Relaxed structures from a DFT study of interstitial H near the interface of amorphous HfO2 on amorphous In3GaZn2O8

They can include metastable forms and reference structures, such as a clean host or a free molecule. Learned potentials proposed many of the starting structures, and made any amorphous part.

A periodic cell (Ga10HHf40In30O160Zn20, net moment 1 μB), relaxed in r2SCAN:
261
Lattice="11 0 0 0 11 0 0 0 26.6804" pbc="T T T"
O 4.317 5.718 0.321
In 1.71 9.248 0.289
O 5.062 10.998 0.513
Ga 0.864 4.099 0.75
O 3.465 8.247 0.715
O 10.512 5.401 0.935
In 9.633 1.836 0.955
Zn 5.076 1.863 1.085
O 0.325 7.843 1.182
O 6.985 5.278 1.435
Zn 6.886 7.37 1.423
O 7.413 9.649 1.476
O 8.823 7.323 1.582
In 9.608 9.374 1.802
O 0.574 2.612 1.906
O 0.701 10.24 1.917
In 1.885 0.966 1.994
In 4.858 9.492 1.958
O 1.92 5.01 2.076
In 3.64 6.479 2.11
Zn 7.223 0.407 2.284
In 8.868 5.261 2.349
O 3.579 2.159 2.424
Ga 0.709 6.456 2.405
O 9.23 0.401 2.478
O 6.424 2.26 2.518
Zn 5.918 4.1 2.479
O 9.137 3.197 2.765
O 5.368 7.59 2.754
O 3.133 10.405 2.93
O 2.102 7.349 3.267
Zn 3.03 3.772 3.353
O 4.592 5.008 3.482
O 5.789 10.693 3.539
O 10.496 5.919 3.681
In 1.531 9.255 3.706
Zn 4.254 0.845 3.827
O 10.254 9.089 3.897
Zn 7.752 2.43 3.976
In 10.991 3.402 3.978
O 7.873 5.618 4.242
O 0.69 1.287 4.251
In 9.949 0.132 4.513
In 5.76 6.574 4.665
In 9.23 7.376 4.683
O 1.853 3.89 4.854
O 7.271 8.092 4.876
O 8.007 0.689 4.951
In 6.637 9.943 5.328
O 3.502 1.352 5.473
O 9.783 3.658 5.639
O 7.041 3.095 5.683
O 3.828 6.908 5.674
O 1.843 9.277 5.757
Ga 8.076 4.651 5.86
In 1.539 1.232 6.216
In 2.605 5.266 6.236
O 4.736 9.713 6.33
O 6.303 5.509 6.372
O 10.674 0.065 6.514
Ga 3.351 8.466 6.526
O 9.886 7.957 6.56
Ga 4.245 0.418 6.893
Zn 5.489 3.591 6.88
In 7.622 1.431 6.967
Zn 0.316 9.19 6.972
O 7.457 10.355 7.21
O 5.557 1.572 7.415
O 8.813 5.328 7.445
O 3.815 4.231 7.517
O 1.001 5.552 7.471
In 10.567 3.995 7.666
O 2.716 0.323 7.885
O 0.85 2.285 7.926
Ga 9.138 7.066 7.944
O 9.073 2.333 8.086
Zn 6.358 6.068 8.179
O 2.849 8.098 8.27
In 10.32 0.589 8.558
O 6.33 4.084 8.807
O 7.528 7.562 8.754
O 0.495 9.766 8.858
Zn 1.464 6.735 8.973
In 7.021 9.683 9.101
O 10.408 7.029 9.287
Zn 5.409 1.312 9.422
Zn 2.132 1.951 9.352
In 2.636 9.813 9.507
In 4.311 4.466 9.569
O 4.959 10.38 9.595
O 7.279 1.195 9.704
O 9.053 10.031 9.732
In 8.012 3.358 9.756
O 10.04 4.248 9.798
O 5.269 6.434 9.827
O 3.985 2.446 9.891
O 2.643 5.653 10.234
Ga 10.511 8.803 10.255
O 10.432 1.207 10.516
O 2.311 0.462 10.734
O 1.337 8.021 10.706
Ga 9.797 5.912 10.781
In 7.006 7.069 11.007
In 3.751 7.21 11.092
O 1.652 2.969 11.192
O 8.001 5.262 11.169
O 6.64 9.1 11.173
In 8.531 0.563 11.25
O 9.162 7.665 11.336
In 10.603 3.038 11.589
O 3.536 9.165 11.609
Ga 5.143 10.134 11.569
Zn 0.765 0.39 11.846
O 8.492 2.692 11.769
In 3.558 1.925 11.934
O 4.056 4.083 12.087
In 2.028 4.798 12.11
O 10.807 9.697 12.076
O 5.432 0.896 12.233
O 10.867 5.246 12.18
O 5.385 6.775 12.539
In 1.35 8.357 12.787
Zn 8.053 4.217 12.903
O 8.075 10.704 13.048
In 9.134 8.8 13.105
O 10.816 1.512 13.153
O 2.579 6.596 13.199
Ga 4.984 5.113 13.259
O 2.606 0.998 13.569
O 5.21 9.86 13.681
O 6.398 4.105 13.796
O 10.715 7.514 13.879
O 1.228 3.934 13.962
Zn 5.869 8.051 13.987
O 7.722 7.701 14.068
Hf 6.362 0.428 14.219
Zn 3.382 10.373 14.337
O 9.201 4.602 14.413
Hf 10.979 5.599 14.381
Zn 9.776 0.721 14.674
Hf 1.18 2.037 14.69
O 2.241 8.777 14.682
O 4.315 5.302 14.998
O 5.2 1.937 15.091
Hf 3.139 6.994 15.348
O 8.078 0.448 15.402
O 0.479 10.946 15.38
Zn 8.288 6.717 15.566
O 10.429 2.429 15.666
O 4.898 7.982 15.676
Hf 5.816 3.904 15.768
O 1.49 5.92 15.841
O 2.46 2.383 16.227
O 5.857 10.772 16.183
O 10.001 5.962 16.26
O 3.116 10.728 16.291
O 7.482 2.814 16.38
Hf 9.255 3.871 16.43
O 6.945 5.461 16.381
Hf 1.365 9.744 16.665
Hf 4.343 1.213 16.848
O 7.646 7.952 17.046
Hf 5.816 8.944 17.203
Hf 7.79 0.927 17.324
O 4.655 3.415 17.345
O 2.512 7.836 17.295
O 10.805 8.299 17.375
O 0.141 4.118 17.594
Hf 0.648 6.428 17.661
O 9.484 10.693 17.661
Hf 2.025 3.323 17.912
O 8.626 4.657 18.217
O 5.946 1.283 18.318
O 9.242 2.087 18.251
Hf 7.076 6.029 18.347
Hf 9.045 8.816 18.333
O 5.309 7.396 18.429
O 4.495 9.91 18.529
O 7.23 10.034 18.526
O 1.294 10.674 18.473
O 3.365 1.885 18.676
O 2.191 5.191 18.718
O 0.897 2.141 19.122
Hf 10.488 0.571 19.229
O 5.978 4.826 19.347
Hf 5.242 3.006 19.44
Hf 10.052 3.683 19.433
Hf 3.595 8.154 19.353
O 10.679 5.877 19.506
O 8.346 7.197 19.492
O 1.479 7.723 19.738
O 10.012 9.492 20
Hf 5.911 10.706 20.043
Hf 2.507 0.671 20.085
O 6.829 2.447 20.508
Hf 1.527 5.78 20.635
O 4.523 1.042 20.728
O 9.83 1.944 20.709
O 8.718 4.504 20.735
O 3.623 6.593 20.654
O 2.725 9.704 20.728
O 5.1 9.049 20.92
O 0.643 0.185 21.006
O 0.491 3.994 21.038
O 4.276 3.693 21.129
Hf 9.291 6.351 21.14
Hf 0.705 9.081 21.188
O 7.345 10.671 21.392
O 2.303 1.923 21.714
O 0.099 6.982 21.886
Hf 7.494 3.485 22.001
Hf 0.322 2.141 22.083
O 8.033 7.616 22.097
Hf 4.396 5.494 22.203
O 6.407 5.202 22.381
O 2.257 5.642 22.53
Hf 4.154 2.147 22.645
Hf 3.915 9.129 22.589
Hf 8.211 9.531 22.671
O 1.963 8.571 22.82
O 10.228 9.399 22.803
O 4.19 0.03 23.113
O 8.845 5.362 23.089
O 6.192 2.36 23.256
O 8.906 2.606 23.278
O 4.813 7.356 23.277
O 4.035 4.053 23.612
O 0.612 0.67 23.731
O 0.452 3.248 23.814
Hf 7.253 6.588 23.804
Hf 1.327 6.876 23.799
O 7.267 8.651 24.265
O 8.62 10.921 24.258
Hf 9.737 4.191 24.533
O 3.228 1.844 24.562
Hf 7.525 1.702 24.687
Hf 10.513 10.248 24.698
O 3.763 9.189 24.849
O 6.135 0.186 24.924
O 10.903 5.92 24.874
O 5.757 5.774 25.007
O 2.803 6.296 25.017
Hf 4.127 0.112 25.26
Hf 1.182 1.893 25.278
O 0.59 8.497 25.255
O 8.065 3.504 25.498
O 8.389 6.281 25.507
Hf 3.893 4.271 25.588
Hf 4.489 7.37 25.591
Hf 7.282 9.887 26.082
O 10.84 0.574 26.203
O 10.622 3.141 26.199
O 9.285 9.144 26.214
O 5.328 3.112 26.333
O 2.203 3.484 26.309
Zn 6.786 4.684 26.306
Hf 10.026 7.106 26.357
O 2.383 0.302 26.501
O 7.933 0.96 26.645
H 1.754 6.17 26.57
O 6.038 8.279 26.558

A periodic cell (Ga10HHf40In30O160Zn20, net moment 1 μB), relaxed in r2SCAN:
261
Lattice="11 0 0 0 11 0 0 0 26.6804" pbc="T T T"
O 4.257 5.591 0.22
In 1.785 9.203 0.216
O 5.119 10.871 0.485
Ga 0.867 4.04 0.739
O 3.529 8.172 0.696
In 9.61 1.834 0.944
O 10.487 5.319 0.873
O 0.587 7.601 0.99
Zn 5.136 1.75 1.096
O 7.002 5.322 1.48
Zn 6.977 7.454 1.518
O 7.428 9.586 1.496
O 8.943 7.332 1.582
In 9.644 9.397 1.798
O 0.584 2.567 1.886
O 0.736 10.086 1.86
In 1.843 0.89 2.039
O 1.966 4.984 1.992
In 4.831 9.451 2
In 3.714 6.403 2.071
In 8.921 5.239 2.347
Zn 7.259 0.333 2.36
O 3.587 2.097 2.358
Ga 0.798 6.414 2.416
O 9.267 0.385 2.481
O 6.44 2.21 2.519
Zn 5.999 4.061 2.511
O 9.144 3.167 2.745
O 5.392 7.555 2.759
O 3.126 10.368 2.961
Zn 3.062 3.712 3.317
O 2.195 7.287 3.281
O 4.619 4.958 3.461
O 5.794 10.646 3.557
O 10.559 5.88 3.659
Zn 4.283 0.842 3.804
In 1.581 9.171 3.775
O 10.316 9.047 3.887
Zn 7.793 2.386 3.974
In 0.004 3.368 3.969
O 0.734 1.239 4.213
O 7.923 5.597 4.228
In 9.993 0.084 4.542
In 5.78 6.548 4.673
In 9.276 7.347 4.691
O 1.888 3.829 4.831
O 8.038 0.641 4.941
O 7.301 8.061 4.854
O 3.549 1.36 5.449
In 6.665 9.9 5.359
O 9.811 3.639 5.64
O 7.071 3.059 5.662
Ga 8.102 4.622 5.843
O 3.889 6.863 5.754
O 1.896 9.13 5.839
In 1.579 1.331 6.2
In 2.627 5.218 6.224
O 6.331 5.452 6.35
O 4.767 9.686 6.376
O 10.752 0.082 6.529
O 9.896 7.992 6.56
Ga 3.424 8.405 6.632
Ga 4.274 0.413 6.867
Zn 5.506 3.556 6.857
In 7.653 1.413 6.96
Zn 0.342 9.198 6.992
O 7.504 10.341 7.225
O 5.589 1.549 7.419
O 8.825 5.351 7.419
O 1.013 5.564 7.439
O 3.82 4.164 7.507
In 10.565 4.011 7.676
O 2.733 0.367 7.841
O 0.872 2.328 7.934
Ga 9.136 7.097 7.932
O 9.089 2.325 8.095
Zn 6.454 6.025 8.149
O 2.99 8.084 8.447
In 10.356 0.593 8.57
O 6.367 4.043 8.786
O 7.538 7.578 8.751
O 0.549 9.754 8.888
Zn 1.403 6.69 8.98
In 7.054 9.704 9.123
O 10.396 7.032 9.278
Zn 5.427 1.314 9.425
Zn 2.117 2.059 9.392
In 4.356 4.441 9.549
In 2.661 9.959 9.462
O 4.936 10.39 9.607
O 7.294 1.152 9.724
O 9.098 10.034 9.744
In 8.033 3.337 9.769
O 10.042 4.261 9.805
O 5.335 6.388 9.755
O 4.005 2.443 9.911
O 2.678 5.633 10.181
Ga 10.536 8.79 10.278
O 10.456 1.236 10.523
In 3.74 7.371 10.64
O 2.305 0.528 10.749
Ga 9.791 5.926 10.788
O 1.299 7.893 10.752
In 6.988 7.07 11.036
O 1.656 3.02 11.192
O 7.995 5.271 11.171
O 6.607 9.098 11.159
In 8.573 0.568 11.267
O 9.157 7.675 11.336
In 10.617 3.066 11.624
O 3.487 9.161 11.59
Ga 5.112 10.135 11.581
O 8.502 2.699 11.786
Zn 0.766 0.393 11.862
In 3.561 1.956 11.96
O 4.044 4.09 12.101
In 2.047 4.865 12.078
O 10.835 9.692 12.076
O 5.425 0.9 12.24
O 10.87 5.266 12.18
O 5.25 6.826 12.458
In 1.375 8.346 12.798
Zn 8.093 4.25 12.911
O 8.066 10.688 13.044
In 9.13 8.796 13.11
O 10.8 1.509 13.163
Ga 4.986 5.165 13.213
O 2.264 6.491 13.449
O 2.599 1.002 13.582
O 5.182 9.862 13.668
O 6.412 4.172 13.76
O 1.216 3.912 13.943
O 10.686 7.57 13.932
Zn 5.809 8.032 13.943
O 7.669 7.667 14.001
Hf 6.353 0.424 14.197
O 9.257 4.65 14.404
Hf 0.072 5.654 14.382
Zn 3.372 10.379 14.358
Zn 9.766 0.732 14.69
Hf 1.17 2.053 14.686
O 2.244 8.784 14.72
O 4.332 5.327 14.974
O 5.213 1.962 15.06
O 8.061 0.453 15.394
Hf 3.113 6.965 15.381
O 0.462 10.951 15.385
Zn 8.305 6.731 15.51
O 10.42 2.435 15.691
Hf 5.83 3.927 15.722
O 4.876 7.989 15.664
O 1.519 5.844 15.959
O 2.459 2.418 16.223
O 5.827 10.787 16.167
O 10.021 6 16.264
O 3.1 10.764 16.311
O 7.497 2.836 16.357
Hf 9.264 3.914 16.403
O 6.971 5.471 16.351
Hf 1.354 9.758 16.651
Hf 4.337 1.262 16.818
O 7.634 7.972 17.009
Hf 5.798 8.954 17.176
Hf 7.774 0.953 17.31
O 4.687 3.434 17.317
O 2.506 7.844 17.336
O 10.797 8.323 17.377
O 0.102 4.127 17.621
O 9.47 10.713 17.643
Hf 0.616 6.449 17.692
Hf 1.984 3.343 17.905
O 8.613 4.667 18.212
O 5.929 1.298 18.302
O 9.204 2.084 18.295
Hf 7.062 6.039 18.313
Hf 9.02 8.84 18.302
O 5.296 7.4 18.41
O 4.486 9.897 18.542
O 7.213 10.048 18.509
O 1.273 10.684 18.474
O 3.352 1.926 18.666
O 2.171 5.185 18.758
O 0.872 2.147 19.12
Hf 10.46 0.582 19.227
O 5.971 4.843 19.337
Hf 3.564 8.149 19.315
Hf 5.233 3.025 19.414
Hf 10.02 3.684 19.439
O 10.654 5.88 19.529
O 8.324 7.213 19.465
O 1.44 7.716 19.745
Hf 2.498 0.673 20.047
O 9.987 9.515 19.979
Hf 5.9 10.703 20.035
O 6.8 2.448 20.512
Hf 1.511 5.78 20.646
O 4.508 1.038 20.715
O 9.814 1.956 20.742
O 8.686 4.507 20.741
O 3.604 6.608 20.651
O 2.718 9.702 20.695
O 0.638 0.198 20.994
O 0.486 4.006 21.047
O 5.11 9.06 20.965
O 4.256 3.701 21.11
Hf 9.245 6.36 21.107
Hf 0.679 9.121 21.151
O 7.347 10.69 21.373
O 2.297 1.926 21.686
O 0.043 7.006 21.887
Hf 7.469 3.473 22.007
Hf 0.335 2.148 22.074
O 8.017 7.635 22.087
Hf 4.386 5.498 22.175
O 6.399 5.219 22.357
Hf 4.139 2.141 22.608
O 2.244 5.739 22.572
Hf 3.893 9.125 22.587
Hf 8.186 9.563 22.679
O 1.924 8.635 22.801
O 10.202 9.423 22.788
O 4.135 0.029 23.109
O 8.85 5.374 23.094
O 6.141 2.384 23.265
O 4.74 7.31 23.331
O 8.812 2.633 23.355
O 3.988 4.077 23.586
O 0.612 0.681 23.729
Hf 1.161 6.97 23.698
O 0.425 3.246 23.799
Hf 7.271 6.583 23.775
O 7.254 8.638 24.26
O 8.585 10.941 24.276
O 3.267 1.882 24.567
Hf 9.73 4.178 24.558
Hf 10.475 10.28 24.701
Hf 7.423 1.757 24.779
O 6.129 0.145 24.889
O 10.909 5.918 24.886
O 3.797 9.168 24.859
O 5.782 5.689 24.983
O 2.62 6.462 25.139
O 0.55 8.52 25.201
Hf 4.14 0.103 25.251
Hf 1.193 1.887 25.277
O 8.389 6.255 25.502
O 8.107 3.502 25.629
Hf 4.055 4.028 25.559
Hf 4.562 7.329 25.586
H 2.208 6.221 25.977
Hf 7.262 9.875 26.09
O 10.856 0.563 26.213
O 5.457 2.793 26.171
O 10.649 3.091 26.174
O 2.22 3.532 26.244
O 9.284 9.137 26.226
Zn 6.983 4.893 26.319
Hf 10.047 7.109 26.372
O 2.408 0.287 26.483
O 6.103 8.17 26.536
O 7.911 0.908 26.671

A periodic cell (Ga10HHf40In30O160Zn20, net moment 1 μB), relaxed in r2SCAN:
261
Lattice="11 0 0 0 11 0 0 0 26.6804" pbc="T T T"
H 2.512 7.257 0.046
O 4.356 5.72 0.277
In 1.529 9.454 0.274
O 3.056 7.972 0.44
O 5.078 10.959 0.484
Ga 0.832 4.062 0.74
O 10.534 5.41 0.89
In 9.635 1.784 0.954
Zn 5.09 1.832 1.073
O 0.294 7.864 1.161
Zn 6.83 7.247 1.34
O 6.974 5.214 1.421
O 8.768 7.294 1.534
O 7.36 9.675 1.512
In 9.571 9.312 1.845
O 0.568 2.616 1.912
O 1.938 5.032 1.984
In 5.068 9.532 2.03
O 0.727 10.256 2.035
In 3.688 6.393 2.114
In 1.87 0.989 2.199
In 8.876 5.248 2.318
Zn 7.296 0.413 2.411
O 3.601 2.159 2.433
Ga 0.723 6.467 2.377
O 9.272 0.354 2.478
O 6.42 2.21 2.537
Zn 5.961 4.052 2.549
O 9.13 3.18 2.739
O 5.344 7.57 2.718
O 3.235 10.338 2.897
O 2.149 7.318 3.223
Zn 3.032 3.766 3.363
O 4.612 4.982 3.504
O 10.519 5.879 3.645
O 5.861 10.7 3.646
Zn 4.328 0.858 3.821
In 1.636 9.209 3.769
O 10.283 9.031 3.903
Zn 7.802 2.426 3.997
In 10.974 3.444 3.982
O 0.737 1.307 4.24
O 7.88 5.599 4.216
In 10.023 0.086 4.528
In 5.766 6.571 4.68
In 9.251 7.34 4.707
O 1.859 3.883 4.859
O 7.278 8.072 4.859
O 8.086 0.682 4.961
O 3.533 1.346 5.45
In 6.704 9.915 5.417
O 7.044 3.082 5.671
O 9.777 3.671 5.651
O 3.865 6.889 5.735
O 1.904 9.156 5.832
Ga 8.069 4.65 5.854
In 1.573 1.348 6.225
In 2.618 5.25 6.26
O 6.311 5.478 6.363
O 4.784 9.693 6.404
O 10.762 0.09 6.527
O 9.884 8.001 6.567
Ga 3.427 8.426 6.64
Ga 4.268 0.418 6.878
Zn 5.49 3.568 6.876
In 7.654 1.445 6.965
Zn 0.34 9.203 6.984
O 7.544 10.37 7.257
O 5.586 1.555 7.421
O 8.804 5.371 7.43
O 3.81 4.182 7.527
O 0.993 5.585 7.456
In 10.548 4.027 7.686
O 2.728 0.374 7.853
O 0.864 2.348 7.942
Ga 9.126 7.114 7.947
O 9.089 2.338 8.106
Zn 6.448 6.035 8.167
O 2.984 8.09 8.444
In 10.343 0.592 8.572
O 6.36 4.047 8.794
O 7.526 7.597 8.758
O 0.539 9.756 8.883
Zn 1.397 6.706 8.998
In 7.048 9.718 9.143
O 10.386 7.041 9.289
Zn 5.426 1.321 9.432
Zn 2.107 2.064 9.4
In 2.652 9.956 9.472
In 4.353 4.446 9.575
O 4.938 10.398 9.61
O 7.292 1.163 9.735
In 8.025 3.343 9.781
O 10.032 4.27 9.811
O 5.33 6.393 9.768
O 9.094 10.041 9.758
O 3.999 2.445 9.912
O 2.672 5.645 10.192
Ga 10.527 8.798 10.285
O 10.455 1.244 10.52
O 2.298 0.532 10.748
In 3.741 7.37 10.67
Ga 9.781 5.931 10.796
O 1.295 7.912 10.752
In 6.983 7.077 11.051
O 1.652 3.025 11.193
O 7.984 5.274 11.176
O 6.598 9.101 11.17
In 8.577 0.577 11.279
O 9.147 7.679 11.344
In 10.614 3.071 11.631
O 3.481 9.172 11.587
Ga 5.107 10.143 11.588
O 8.5 2.705 11.792
Zn 0.763 0.394 11.866
In 3.556 1.958 11.962
O 4.044 4.096 12.091
In 2.041 4.865 12.085
O 10.825 9.696 12.08
O 5.42 0.908 12.241
O 10.864 5.271 12.182
O 5.237 6.83 12.464
In 1.361 8.347 12.803
Zn 8.082 4.252 12.917
O 8.059 10.688 13.046
In 9.12 8.798 13.12
O 10.789 1.506 13.159
Ga 4.976 5.167 13.219
O 2.264 6.495 13.441
O 2.587 0.997 13.573
O 5.174 9.864 13.663
O 6.401 4.173 13.763
O 1.204 3.908 13.939
O 10.676 7.57 13.934
Zn 5.803 8.037 13.947
O 7.66 7.657 13.999
Hf 6.346 0.426 14.204
O 9.249 4.644 14.402
Hf 0.061 5.652 14.385
Zn 3.363 10.377 14.354
Zn 9.761 0.722 14.691
Hf 1.162 2.048 14.686
O 2.238 8.782 14.715
O 4.319 5.322 14.975
O 5.201 1.958 15.06
O 8.056 0.441 15.396
Hf 3.106 6.966 15.381
O 0.456 10.944 15.379
Zn 8.291 6.723 15.517
O 10.412 2.425 15.682
Hf 5.82 3.924 15.727
O 4.871 7.986 15.661
O 1.51 5.842 15.949
O 2.454 2.413 16.215
O 5.817 10.777 16.158
O 7.488 2.828 16.347
O 10.012 5.993 16.261
O 3.089 10.759 16.302
Hf 9.257 3.904 16.4
O 6.954 5.469 16.359
Hf 1.345 9.752 16.654
Hf 4.325 1.249 16.816
O 7.631 7.964 17.013
Hf 5.795 8.947 17.176
Hf 7.775 0.946 17.311
O 4.675 3.43 17.319
O 2.499 7.841 17.325
O 10.793 8.316 17.371
O 0.098 4.114 17.608
O 9.468 10.701 17.644
Hf 0.614 6.443 17.688
Hf 1.979 3.334 17.901
O 8.604 4.657 18.202
O 5.92 1.29 18.29
O 9.206 2.077 18.274
Hf 7.061 6.032 18.326
Hf 9.02 8.828 18.307
O 5.291 7.395 18.406
O 4.479 9.9 18.526
O 7.21 10.047 18.506
O 1.273 10.681 18.472
O 3.341 1.913 18.659
O 2.164 5.175 18.745
O 0.868 2.139 19.123
Hf 10.459 0.566 19.229
O 5.964 4.837 19.348
Hf 3.564 8.148 19.316
Hf 5.222 3.014 19.404
Hf 10.017 3.676 19.426
O 10.651 5.872 19.513
O 8.327 7.205 19.473
O 1.44 7.714 19.736
O 9.996 9.492 19.976
Hf 5.889 10.712 20.019
Hf 2.48 0.676 20.058
O 6.803 2.427 20.479
Hf 1.503 5.774 20.642
O 3.599 6.598 20.634
O 4.495 1.042 20.701
O 9.795 1.945 20.716
O 8.683 4.513 20.719
O 2.699 9.699 20.713
O 5.093 9.058 20.921
O 0.62 0.183 21.004
O 0.455 3.994 21.045
O 4.25 3.686 21.099
Hf 9.276 6.352 21.118
Hf 0.673 9.078 21.175
O 7.32 10.665 21.384
O 2.277 1.923 21.698
O 0.078 6.979 21.891
Hf 7.487 3.45 21.967
Hf 0.297 2.141 22.076
Hf 4.396 5.478 22.15
O 8.005 7.605 22.095
O 6.411 5.176 22.362
O 2.257 5.641 22.527
Hf 4.129 2.151 22.614
Hf 3.882 9.143 22.551
Hf 8.127 9.518 22.685
O 1.928 8.579 22.823
O 10.152 9.39 22.776
O 4.157 0.045 23.082
O 8.877 5.352 23.076
O 6.177 2.351 23.231
O 4.758 7.332 23.238
O 8.896 2.591 23.269
O 4.034 4.062 23.59
O 0.561 0.661 23.731
O 0.442 3.235 23.814
Hf 7.286 6.543 23.775
Hf 1.322 6.866 23.795
O 8.573 10.906 24.244
O 7.175 8.613 24.302
O 3.201 1.853 24.532
Hf 9.741 4.178 24.532
Hf 7.51 1.706 24.665
Hf 10.452 10.226 24.658
O 3.81 9.197 24.796
O 6.118 0.193 24.898
O 10.921 5.899 24.897
O 5.786 5.763 24.966
O 2.784 6.305 25.045
Hf 4.119 0.119 25.225
O 0.523 8.489 25.236
Hf 1.182 1.853 25.279
Hf 4.533 7.354 25.436
O 8.047 3.504 25.477
O 8.389 6.269 25.486
Hf 3.852 4.271 25.563
Hf 7.22 9.912 26.112
O 10.883 0.464 26.23
O 10.594 3.064 26.192
O 9.219 9.146 26.222
O 5.282 3.082 26.304
O 2.152 3.511 26.258
Zn 6.72 4.612 26.3
Hf 9.997 7.118 26.331
O 2.411 0.333 26.477
O 7.932 0.941 26.613
O 5.865 8.325 26.664
